Relaxed structures: amorphous SiO2/HfO2 with an oxide layer of 50% B and 50% Te

Each slab has the added oxide between SiO2 below and HfO2 above. Learned potentials melted, quenched and relaxed it. DFT then relaxed only its middle, for up to 12 steps.

A slab (B4Hf24O110Si24Te4), relaxed in r2SCAN:
166
Lattice="10.5 0 0 0 10.5 0 0 0 29" pbc="T T F"
O 6.755 5.609 5.176
O 3.919 6.022 5.166
O 9.316 6.219 5.183
O 10.026 8.776 5.182
O 1.366 6.71 5.349
O 8.464 3.611 5.35
O 8.96 0.891 5.565
Si 8.218 5.173 5.749
Si 5.292 5.45 5.849
Si 10.4 7.28 5.75
O 2.693 2.35 5.863
O 5.055 3.831 5.917
O 0.951 0.298 6.03
Si 9.948 10.167 6.033
Si 2.692 6.386 6.2
Si 8.991 2.382 6.269
Si 4.161 2.634 6.535
O 0.071 2.704 6.542
O 4.995 1.237 6.557
Si 1.38 1.749 6.628
O 3.12 7.67 7.094
O 5.401 6.365 7.216
O 5.299 9.043 7.169
O 2.547 5.173 7.293
O 8.339 5.241 7.368
O 10.437 7.407 7.381
O 9.418 9.768 7.531
O 8.08 2.36 7.623
Si 5.199 0.071 7.684
Si 4.609 7.704 7.751
O 3.86 3.095 8.057
O 1.715 1.569 8.192
O 6.625 0.3 8.391
Si 9.597 8.398 8.381
Si 3.162 4.442 8.621
O 8.208 7.57 8.65
O 3.906 0.121 8.662
Si 8.342 5.941 8.809
Si 7.568 1.486 8.946
Si 2.618 0.846 9.306
O 4.388 5.226 9.423
O 4.559 7.793 9.351
O 9.704 5.555 9.597
O 7.132 5.252 9.662
O 2.01 4.396 9.761
O 10.36 8.463 9.788
O 6.885 2.616 9.883
O 1.518 10.373 9.944
O 8.458 0.595 10.012
Si 4.526 6.558 10.395
O 3.166 1.777 10.509
Si 7.082 3.991 10.707
Si 0.628 9.411 10.839
Si 2.149 5.1 11.239
Si 9.553 5.379 11.208
O 3.081 6.467 11.18
O 5.819 6.879 11.373
O 8.563 4.071 11.466
Si 8.389 10.351 11.474
O 7.513 8.972 11.61
O 5.834 4.115 11.735
O 8.644 6.644 11.704
O 0.594 5.298 11.77
O 1.669 8.686 11.841
O 9.966 10.059 11.783
Si 3.31 1.239 12.037
O 3.644 10.112 11.976
Si 7.234 7.413 12.052
O 3.055 4.16 12.192
B 2.634 9.368 12.534
O 7.775 0.91 12.563
Si 4.562 3.762 12.715
O 1.877 1.268 12.779
O 4.465 2.128 12.751
O 7.127 7.071 13.649
O 2.459 9.417 13.916
O 4.779 4.521 14.11
Te 8.208 1.551 14.336
Te 1.188 0.334 14.473
O 5.344 8.224 14.562
B 6.247 7.197 14.681
O 6.387 1.837 14.948
O 8.715 0.029 15.122
O 4.174 1.048 15.332
O 1.971 1.929 15.276
B 5.531 0.881 15.493
B 3.311 2.083 15.588
O 3.34 6.849 15.579
O 6.203 6.362 15.799
Te 4.013 8.574 15.918
Hf 4.322 5.113 15.97
O 1.454 9.982 16.143
O 5.978 10.278 16.124
O 3.659 3.233 16.182
O 5.112 8.123 17.574
O 5.391 4.787 17.736
O 2.912 5.333 17.661
O 0.133 1.385 17.848
O 7.882 1.482 17.801
O 7.863 4.834 17.817
O 7.694 8.422 17.831
O 0.148 5.141 17.858
O 2.627 8.338 17.856
O 2.575 1.315 17.961
O 5.407 1.524 18.005
Te 1.445 2.926 18.037
Hf 6.757 6.611 17.977
O 0.104 8.322 17.96
Hf 6.732 10.269 18.036
Hf 1.393 10.034 18.137
Hf 6.755 3.144 18.32
Hf 1.414 6.662 18.283
Hf 9.327 4.95 19.325
Hf 4.037 1.359 19.404
Hf 9.291 1.379 19.373
O 2.908 3.222 19.433
Hf 4.047 4.973 19.353
Hf 4.023 8.352 19.399
Hf 9.207 8.407 19.373
O 8.168 6.637 19.517
O 2.938 10.082 19.619
O 8.168 10.189 19.568
O 0.288 3.118 19.703
O 8.218 3.15 19.706
O 5.485 6.637 19.685
O 5.465 10.038 19.694
O 2.874 6.653 19.796
O 0.17 10.171 19.83
O 5.44 3.252 19.874
O 0.179 6.644 19.91
O 4.324 1.399 21.493
O 9.574 1.404 21.491
O 4.327 4.9 21.493
O 9.577 4.906 21.492
O 4.329 8.405 21.496
O 9.581 8.398 21.494
O 1.599 1.399 21.686
O 6.848 1.401 21.69
O 1.602 4.9 21.689
O 6.852 4.901 21.687
O 1.607 8.399 21.687
O 6.854 8.398 21.689
Hf 0.485 3.15 21.974
Hf 5.734 3.151 21.977
Hf 5.738 6.65 21.978
Hf 0.487 6.651 21.977
Hf 0.487 10.148 21.974
Hf 5.735 10.149 21.978
Hf 3.07 1.398 23.076
Hf 8.319 1.4 23.075
Hf 3.07 4.897 23.077
Hf 8.322 4.9 23.077
Hf 3.073 8.399 23.078
Hf 8.324 8.399 23.077
O 4.361 3.149 23.445
O 9.612 3.152 23.443
O 4.364 6.647 23.447
O 9.615 6.65 23.449
O 9.614 10.152 23.442
O 1.921 3.147 23.503
O 7.171 3.152 23.504
O 1.923 6.65 23.507
O 7.175 6.649 23.506
O 1.922 10.148 23.503
O 7.173 10.148 23.504
O 4.364 10.151 23.451

A slab (B4Hf24O110Si24Te4), relaxed in r2SCAN:
166
Lattice="10.5 0 0 0 10.5 0 0 0 29" pbc="T T F"
O 9.346 1.275 5.136
O 10.116 6.56 5.121
O 10.09 9.16 5.052
O 9.196 4.045 5.268
O 2.081 8.043 5.361
Si 0.441 7.893 5.633
O 7.469 5.895 5.802
Si 9.2 10.285 5.828
Si 9.087 5.543 5.913
O 7.614 9.796 5.924
O 4.703 9.292 5.952
O 5.853 1.203 6.118
Si 9.341 2.633 6.057
O 4.55 5.86 6.109
Si 3.198 8.731 6.434
Si 6.062 10.117 6.463
O 5.995 3.833 6.579
Si 6.083 5.442 6.575
O 8.076 2.392 7.037
O 0.166 2.857 6.959
O 2.293 9.936 7.028
Si 6.465 2.39 7.061
O 10.027 10.475 7.233
Si 3.392 6.002 7.31
O 0.282 7.858 7.275
O 1.754 5.787 7.376
O 9.614 5.577 7.49
O 3.493 7.612 7.586
Si 1.002 10.329 7.928
O 6.267 6.156 8.018
Si 0.398 6.431 8.085
O 6.15 9.936 8.08
O 3.85 4.76 8.279
O 1.461 1.271 8.509
Si 0.568 2.601 8.501
O 6.029 2.026 8.579
O 1.524 3.768 9.133
Si 5.81 0.54 9.228
O 0.729 9.443 9.25
O 8.591 6.935 9.258
Si 7.043 6.608 9.355
O 9.883 2.435 9.65
Si 3 4.271 9.564
O 0.434 6.609 9.663
O 4.312 0.388 9.835
O 6.369 7.945 10.056
O 3.839 3.089 10.266
O 6.833 0.108 10.422
O 6.914 5.42 10.507
O 3.022 5.506 10.636
Si 9.681 7.322 10.557
O 8.786 8.788 10.708
Si 7.237 9.092 10.844
Si 0.674 9.653 10.846
Si 9.845 1.915 11.195
Si 3.613 0.136 11.28
O 10.186 0.363 11.313
O 2.116 10.187 11.257
O 0.403 8.209 11.528
O 9.188 6.267 11.734
Si 4.266 2.867 11.804
O 8.417 2.168 11.943
O 5.878 2.803 11.896
O 4.394 9.446 12.03
O 0.462 2.7 12.146
Si 3.746 5.618 12.091
O 3.669 1.447 12.24
O 5.242 6.116 12.277
Te 7.243 6.102 12.275
O 6.866 8.886 12.445
O 3.703 4.091 12.697
Si 7.212 2.844 12.766
O 2.937 6.74 12.926
O 7.638 4.393 13.051
Si 5.532 9.495 13.133
Te 0.004 4.066 13.415
O 5.978 0.517 13.496
Te 1.387 7.082 13.912
O 1.879 8.846 14.334
O 6.994 2.375 14.357
O 1.597 4.195 14.373
O 5.051 8.861 14.537
B 6.352 1.177 14.616
O 9.645 2.999 14.695
O 8.237 10.085 15.144
O 9.283 5.661 15.254
O 9.96 7.914 15.253
B 8.894 6.963 15.367
Te 10.051 9.881 15.365
O 2.253 6.583 15.542
O 7.621 7.351 15.538
O 2.616 0.529 15.944
O 6.073 0.71 15.882
Hf 3.229 9.144 15.873
O 3.914 2.515 16.122
Hf 6.655 9.008 16.068
Hf 8.621 3.915 16.233
B 2.714 1.848 16.297
Hf 2.29 4.658 16.313
O 1.707 2.653 16.843
O 4.873 8.546 16.99
O 6.842 3.51 17.144
O 10.309 9.863 17.212
Hf 5.388 1.997 17.435
O 3.793 4.911 17.43
O 9.429 2.77 17.576
O 0.709 4.959 17.619
O 2.342 8.67 17.552
O 7.474 9.33 17.751
O 8.865 5.302 17.898
B 10.147 5.843 18.02
O 4.367 0.316 18.308
O 10.474 7.091 18.438
Hf 0.668 3.059 18.809
Hf 0.635 8.925 18.807
O 7.072 1.607 18.931
O 4.283 2.671 18.946
Hf 4.173 8.62 18.911
Hf 7.75 3.546 19.105
O 1.504 1.317 19.171
O 4.19 6.771 19.25
Hf 4.101 4.82 19.398
Hf 7.584 10.211 19.461
Hf 3.34 1.124 19.79
O 2.262 3.977 19.87
O 6.032 4.237 19.883
O 2.478 9.402 19.917
O 9.437 9.478 19.857
O 9.54 3.576 19.961
O 5.872 9.271 19.958
O 0.63 0.136 21.596
O 4.142 0.131 21.6
O 7.642 0.135 21.598
O 0.625 5.383 21.593
O 4.141 5.38 21.595
O 7.629 5.386 21.596
O 0.631 2.86 21.786
O 4.133 2.854 21.784
O 7.631 2.859 21.788
O 0.636 8.11 21.782
O 4.138 8.107 21.788
O 7.637 8.108 21.793
Hf 2.382 3.973 22.074
Hf 5.882 3.977 22.079
Hf 9.38 3.978 22.077
Hf 2.387 9.226 22.079
Hf 5.889 9.226 22.082
Hf 9.386 9.23 22.08
Hf 0.631 1.393 23.178
Hf 4.135 1.392 23.179
Hf 7.634 1.392 23.179
Hf 0.633 6.643 23.173
Hf 4.136 6.64 23.176
Hf 7.635 6.64 23.18
O 2.384 0.101 23.547
O 2.383 5.351 23.538
O 9.38 5.352 23.548
O 5.89 0.102 23.551
O 9.387 0.102 23.553
O 2.383 2.542 23.604
O 5.88 2.543 23.608
O 9.381 2.544 23.606
O 5.884 5.351 23.552
O 2.384 7.79 23.604
O 5.884 7.792 23.61
O 9.389 7.793 23.606

A slab (B4Hf24O110Si24Te4), relaxed in r2SCAN:
166
Lattice="10.5 0 0 0 10.5 0 0 0 29" pbc="T T F"
O 8.869 8.301 5.146
O 10.175 5.834 5.267
O 0.759 0.532 5.404
O 0.396 3.266 5.449
O 6.502 7.397 5.393
O 6.655 10.052 5.396
O 6.299 2.237 5.533
O 8.28 4 5.548
O 0.887 8.255 5.708
Si 10.03 7.358 5.834
Si 7.415 8.677 5.791
Si 9.808 4.388 5.942
O 5.803 4.938 5.945
Si 6.811 3.659 6.139
Si 0.844 1.93 6.254
Si 6.358 0.833 6.377
Si 0.954 9.727 6.389
Si 6.037 6.415 6.589
O 2.39 1.992 6.817
O 4.859 0.7 7.093
O 2.43 9.941 7.057
O 4.779 7.23 7.231
O 7.738 0.859 7.276
O 9.678 7.114 7.397
O 7.6 8.695 7.433
O 10.159 9.803 7.411
Si 3.263 0.778 7.528
O 10.222 1.77 7.454
O 9.866 4.404 7.557
O 6.827 3.411 7.736
O 7.197 6.24 7.747
Si 9.21 0.554 7.923
Si 8.287 7.394 8.165
O 2.878 5.903 8.298
O 4.265 3.652 8.555
Si 3.914 7.117 8.574
Si 0.075 3.498 8.685
O 1.625 3.813 8.826
O 2.95 8.357 9.012
O 3.152 1.012 9.091
Si 5.792 3.207 9.064
Si 3.05 4.528 9.155
O 8.969 0.347 9.476
O 5.882 1.633 9.566
O 5.06 7.036 9.673
O 8.61 7.582 9.708
O 9.943 2.797 9.895
O 6.012 4.21 10.36
O 0.723 7.934 10.374
Si 2.202 8.566 10.454
Si 2.778 0.996 10.676
O 3.499 4.867 10.697
Si 5.692 0.51 10.827
O 5.477 9.319 10.842
Si 9.679 7.909 10.908
O 1.999 10.099 10.882
O 1.758 2.172 11.028
Si 8.748 0.324 11.103
Si 4.875 7.799 11.105
O 4.243 1.019 11.42
O 7.176 0.579 11.474
Si 4.99 4.943 11.452
O 3.288 7.927 11.496
O 9.223 9.326 11.542
Si 0.258 2.648 11.628
O 0.038 4.295 11.594
O 9.652 1.417 11.832
O 9.608 6.701 11.933
O 5.407 6.485 11.96
Si 10.235 5.419 12.701
O 4.99 4.072 12.824
O 0.693 2.663 13.263
O 1.115 5.826 13.423
O 9.047 4.917 13.715
O 0.809 0.451 14.017
B 0.313 1.725 14.162
O 5.139 1.697 14.277
Te 4.107 3.58 14.466
O 8.825 7.657 14.472
O 3.13 5.343 14.621
B 1.862 5.845 14.579
O 7.846 1.323 14.925
Te 0.504 9.259 14.881
Te 8.193 6.079 15.014
O 10.06 2.117 15.229
B 8.766 2.093 15.625
O 5.426 4.145 15.678
O 1.345 6.491 15.671
Te 6.125 1.18 15.792
O 5.917 9.836 15.877
O 2.018 9.43 15.968
O 9.623 9.781 15.993
O 9.607 5.619 16.275
O 8.374 2.854 16.691
B 0.366 6.382 16.67
O 0.109 7.615 17.382
O 3.906 2.901 17.731
O 7.545 8.019 17.671
O 4.157 8.163 17.737
O 7.623 0.113 17.832
O 4.119 0.193 17.781
O 0.672 2.908 17.823
Hf 5.593 4.23 17.836
O 0.77 5.419 17.771
O 3.939 5.415 17.841
Hf 9.434 4.101 17.93
O 7.475 5.113 17.854
Hf 2.504 9.442 17.927
Hf 5.86 9.276 17.984
Hf 9.257 9.295 17.959
O 0.6 10.365 18.069
Hf 2.334 4.032 18.313
O 6.022 2.614 19.028
Hf 0.564 1.426 19.308
Hf 4.104 1.495 19.289
O 9.192 2.616 19.327
Hf 7.542 6.674 19.255
Hf 4.056 6.807 19.297
O 2.195 7.906 19.295
Hf 7.604 1.377 19.373
Hf 0.503 6.788 19.364
O 5.857 7.849 19.539
O 9.301 7.897 19.55
O 2.435 0.133 19.733
O 5.814 0.097 19.742
O 2.335 2.615 19.713
O 5.722 5.333 19.701
O 9.378 5.327 19.669
O 9.298 0.098 19.782
O 2.283 5.385 19.837
O 0.56 1.25 21.422
O 4.064 1.245 21.421
O 7.569 1.249 21.425
O 0.564 6.5 21.434
O 4.066 6.495 21.43
O 7.572 6.498 21.429
O 0.567 3.973 21.63
O 4.064 3.969 21.619
O 7.569 3.972 21.624
O 0.568 9.22 21.622
O 4.069 9.218 21.616
O 7.572 9.221 21.619
Hf 2.317 5.087 21.917
Hf 5.816 5.086 21.91
Hf 9.318 5.089 21.918
Hf 2.318 10.335 21.901
Hf 5.82 10.336 21.905
Hf 9.319 10.34 21.907
Hf 0.566 2.498 23.012
Hf 4.064 2.498 23.007
Hf 7.566 2.5 23.011
Hf 0.569 7.754 23.017
Hf 4.07 7.752 23.011
Hf 7.571 7.752 23.012
O 2.314 1.204 23.372
O 5.816 1.205 23.378
O 9.316 1.207 23.382
O 2.318 3.646 23.444
O 5.813 3.646 23.434
O 9.316 3.649 23.444
O 2.318 6.459 23.388
O 5.821 6.456 23.382
O 9.318 6.459 23.392
O 2.321 8.901 23.435
O 5.82 8.898 23.433
O 9.32 8.903 23.439

A slab (B4Hf24O110Si24Te4), relaxed in r2SCAN:
166
Lattice="10.5 0 0 0 10.5 0 0 0 29" pbc="T T F"
O 4.819 0.511 5.086
O 2.461 5.691 5.25
O 5.513 8.206 5.238
O 10.147 10.12 5.326
O 2.208 0.648 5.414
O 3.628 3.132 5.44
O 5.112 5.533 5.427
O 7.657 6.452 5.391
O 1.726 8.403 5.353
O 7.354 10.024 5.354
O 10.402 6.494 5.62
Si 5.764 9.775 5.682
Si 3.611 1.467 5.763
Si 6.106 6.777 5.83
Si 1.202 9.896 5.833
Si 3.704 4.766 5.853
Si 1.471 6.856 5.888
Si 8.765 9.824 6.171
Si 8.962 6.721 6.362
O 8.879 8.307 6.767
O 5.441 9.821 7.289
O 8.666 0.412 7.361
O 3.866 1.414 7.363
O 6.324 6.992 7.436
O 1.096 9.805 7.437
O 8.414 3.063 7.508
O 3.632 4.993 7.473
O 1.766 6.825 7.497
O 8.94 5.704 7.642
Si 5.03 0.634 8.18
O 6.371 1.542 8.23
Si 7.987 1.631 8.158
Si 3.048 6.274 8.318
Si 8.961 4.293 8.438
O 4.09 7.516 8.517
O 0.04 3.918 8.799
Si 5.681 7.466 8.828
O 0.958 1.316 9.049
Si 0.899 10.193 8.977
O 4.385 0.317 9.613
O 6.323 8.747 9.624
O 8.56 1.598 9.66
Si 0.905 2.814 9.682
O 7.876 4.345 9.683
O 9.99 9.812 9.685
O 2.715 5.75 9.793
O 1.932 9.251 9.816
O 2.504 3.066 9.894
O 5.913 6.29 9.917
O 5.259 3.539 10.577
Si 6.853 3.932 10.915
O 10.475 2.831 11.039
Si 3.68 3.193 11.038
Si 9.031 2.067 11.139
Si 4.335 0.256 11.238
Si 6.73 9.044 11.199
Si 9.703 9.827 11.285
Si 2.925 5.936 11.386
Si 1.97 8.813 11.402
O 8.311 9.064 11.402
Si 5.846 6.408 11.539
O 7.728 2.823 11.736
O 1.962 7.208 11.719
O 5.865 10.344 11.67
O 3.85 1.729 11.754
O 3.317 9.633 11.843
O 2.978 4.384 11.949
O 9.394 0.756 11.988
O 6.732 5.146 11.994
O 4.319 6.459 11.961
O 0.541 9.293 12.028
O 6.388 7.781 12.136
O 5.309 4.658 14.556
O 2.335 8.769 14.566
Te 0.615 0.706 14.797
O 9.775 9.904 14.896
O 10.114 2.39 15.014
Te 7.099 5.247 15.084
B 1.83 8.06 15.456
O 6.91 8.919 15.483
O 9.818 4.704 15.559
B 0.07 3.527 15.704
O 8.92 6.806 16.139
Te 5.303 9.632 16.076
Te 4.293 5.118 16.238
O 5.962 6.386 16.195
O 1.328 7.304 16.348
O 7.31 3.995 16.402
Hf 8.788 8.925 16.434
O 1.288 0.401 16.464
O 1.174 3.54 16.453
B 9.664 5.708 16.517
O 5.946 0.729 16.88
O 4.731 3.459 16.931
O 8.324 0.317 17.015
B 7.239 0.985 17.353
O 4.956 8.643 17.641
O 10.126 5.554 17.815
O 10.193 8.981 17.974
O 7.655 8.563 18.139
O 4.829 5.64 18.159
O 7.316 2.027 18.264
O 10.255 1.978 18.336
O 2.329 1.962 18.419
Hf 6.333 3.82 18.377
O 2.16 5.487 18.35
O 2.235 9.003 18.398
Hf 1.008 0.29 18.534
Hf 1.048 3.616 18.498
O 7.402 5.528 18.484
Hf 1.062 7.293 18.501
Hf 6.245 7.209 18.603
O 4.717 0.265 19.599
O 4.81 3.608 19.715
Hf 8.823 1.883 19.808
Hf 3.536 5.481 19.818
Hf 8.909 5.496 19.842
Hf 8.814 9.03 19.796
Hf 3.674 9.103 19.805
Hf 3.672 1.908 19.875
O 10.069 3.881 19.909
O 10.046 7.216 19.874
O 10.093 0.133 19.984
O 4.782 7.355 19.973
O 7.535 3.665 20.212
O 2.251 7.184 20.241
O 2.251 0.228 20.301
O 7.633 0.201 20.281
O 2.297 3.771 20.27
O 7.485 7.289 20.314
O 3.426 1.976 21.914
O 8.679 1.977 21.932
O 3.422 5.475 21.914
O 8.674 5.48 21.932
O 3.428 8.989 21.915
O 8.683 8.986 21.933
O 0.897 1.976 22.119
O 6.153 1.979 22.125
O 0.894 5.475 22.115
O 6.148 5.48 22.118
O 0.9 8.978 22.12
O 6.154 8.981 22.124
Hf 2.014 0.228 22.401
Hf 7.268 0.23 22.418
Hf 2.01 3.726 22.398
Hf 7.264 3.729 22.414
Hf 2.009 7.227 22.397
Hf 7.263 7.23 22.415
Hf 4.673 1.978 23.505
Hf 9.931 1.974 23.515
Hf 4.672 5.478 23.503
Hf 9.928 5.475 23.514
Hf 4.676 8.982 23.503
Hf 9.933 8.977 23.515
O 0.58 0.226 23.935
O 3.383 0.233 23.876
O 5.823 0.228 23.937
O 8.637 0.229 23.894
O 0.576 3.725 23.933
O 3.379 3.73 23.871
O 5.819 3.731 23.932
O 8.633 3.728 23.888
O 0.576 7.223 23.93
O 3.38 7.23 23.866
O 5.819 7.229 23.934
O 8.634 7.229 23.889

A slab (B4Hf24O110Si24Te4), relaxed in r2SCAN:
166
Lattice="10.5 0 0 0 10.5 0 0 0 29" pbc="T T F"
O 3.032 5.545 5.083
O 1.016 7.548 5.117
O 3.666 2.724 5.159
O 10.329 9.98 5.308
O 8.821 7.913 5.384
O 4.324 0.111 5.544
O 6.169 8.656 5.508
O 1.853 0.997 5.69
O 6.963 6.157 5.747
O 3.54 8.05 5.745
O 9.912 2.078 5.804
Si 3.625 4.202 5.849
Si 2.386 6.914 5.764
Si 10.304 8.427 5.786
Si 3.38 1.358 6.011
Si 0.332 0.782 6.126
Si 7.364 7.682 6.051
Si 4.714 9.126 6.089
O 7.902 3.769 6.236
O 5.187 4.408 6.216
O 10.488 4.592 6.528
Si 6.7 4.818 6.593
Si 9.413 3.357 6.671
O 2.556 3.998 7.072
O 1.871 6.428 7.248
O 10.494 8.426 7.416
Si 1.29 4.928 7.484
O 3.558 1.579 7.618
O 0.295 0.471 7.73
O 7.48 7.823 7.651
O 4.841 9.188 7.69
O 9.469 2.91 8.232
O 6.757 5.049 8.205
Si 10.331 9.633 8.505
O 4.723 3.605 8.832
Si 4.25 2.079 8.971
O 0.809 4.63 9.009
O 8.791 9.624 8.97
Si 7.708 8.416 9.132
Si 5.005 9.843 9.145
O 5.388 0.928 9.22
Si 10.325 3.409 9.488
Si 5.941 4.477 9.5
O 6.332 9.091 9.745
O 0.92 9.338 9.69
O 0.676 2.085 9.809
O 3.599 9.661 9.92
O 3.266 2.084 10.218
O 8.205 7.37 10.289
O 5.363 5.687 10.443
O 6.806 3.535 10.489
O 9.365 3.779 10.718
Si 2.158 9.63 10.693
Si 1.827 1.971 10.896
O 8.215 1.352 11.083
Si 8.088 2.964 11.325
O 1.814 0.49 11.53
O 8.967 9.435 11.663
O 1.538 3.173 11.926
Si 8.422 7.844 11.868
O 2.358 8.589 11.87
O 3.918 4.233 12.019
Si 4.835 5.559 11.983
Te 7.345 10.356 12.045
O 3.915 6.758 12.53
O 7.024 8.304 12.581
O 9.428 6.974 12.764
O 8.046 3.11 12.922
Si 2.708 3.69 12.925
O 6.065 5.45 13.037
Si 2.954 7.873 13.176
O 3.209 2.262 13.556
O 8.002 0.269 13.85
O 2.037 4.793 13.9
O 1.645 7.534 14.013
O 5.796 2.008 14.162
O 3.934 8.771 14.2
Si 5.783 5.335 14.642
Hf 10.266 7.245 14.557
Hf 7.775 2.347 14.712
B 9.086 10.358 14.737
Te 2.515 1.006 14.767
O 9.615 9.135 14.788
O 4.405 4.581 14.894
O 7.054 4.479 15.26
O 5.873 6.819 15.343
Te 5.537 8.672 15.319
O 9.362 0.999 15.43
B 5.408 1.545 15.362
O 1.399 2.23 15.529
B 8.421 4.809 15.536
O 9.141 3.654 15.597
O 8.873 6.081 15.592
O 4.14 1.117 15.774
Te 2.549 4.873 15.804
O 0.852 6.001 15.931
O 6.477 1.394 16.24
O 3.451 6.337 16.58
O 4.942 8.981 17.017
Hf 10.377 1.957 17.082
O 1.018 0.423 17.522
O 0.58 3.74 17.573
O 8.158 9.852 17.728
O 8.467 2.208 17.84
Hf 10.352 5.795 17.751
O 4.781 4.025 18.13
Hf 6.953 0.862 18.227
O 8.39 5.044 18.18
O 9.95 7.595 18.227
O 4.941 0.872 18.53
Hf 3.769 5.762 18.542
O 1.729 5.646 18.577
B 7.525 5.768 19.073
O 7.379 7.086 19.05
O 4.455 7.419 19.169
Hf 8.621 8.701 19.226
Hf 4.768 9.317 19.211
O 2.645 2.104 19.373
O 10.484 2.116 19.39
Hf 1.309 0.448 19.467
Hf 8.478 3.355 19.532
Hf 1.391 3.742 19.51
Hf 4.636 2.686 19.562
O 6.727 2.296 19.708
O 6.674 9.8 19.83
O 6.959 4.846 19.936
O 3.03 9.903 19.932
O 10.11 4.65 19.981
O 10.164 9.855 19.988
O 3.286 4.429 20.073
O 1.411 0.944 21.624
O 4.918 0.946 21.619
O 8.421 0.94 21.628
O 1.407 6.192 21.624
O 4.916 6.191 21.62
O 8.413 6.19 21.624
O 1.411 3.667 21.813
O 4.914 3.67 21.813
O 8.412 3.663 21.813
O 1.415 8.919 21.816
O 4.919 8.921 21.804
O 8.421 8.916 21.815
Hf 3.162 4.787 22.106
Hf 6.665 4.788 22.107
Hf 10.161 4.786 22.106
Hf 3.168 10.039 22.102
Hf 6.672 10.039 22.102
Hf 10.168 10.039 22.113
Hf 1.413 2.203 23.205
Hf 4.915 2.204 23.202
Hf 8.414 2.202 23.209
Hf 1.412 7.453 23.204
Hf 4.915 7.456 23.197
Hf 8.414 7.451 23.206
O 3.17 0.915 23.57
O 6.666 0.915 23.572
O 10.169 0.914 23.585
O 3.163 3.355 23.633
O 6.663 3.356 23.637
O 10.162 3.354 23.633
O 3.163 6.167 23.57
O 6.665 6.165 23.576
O 10.162 6.162 23.576
O 3.169 8.606 23.627
O 6.663 8.607 23.628
O 10.165 8.604 23.64
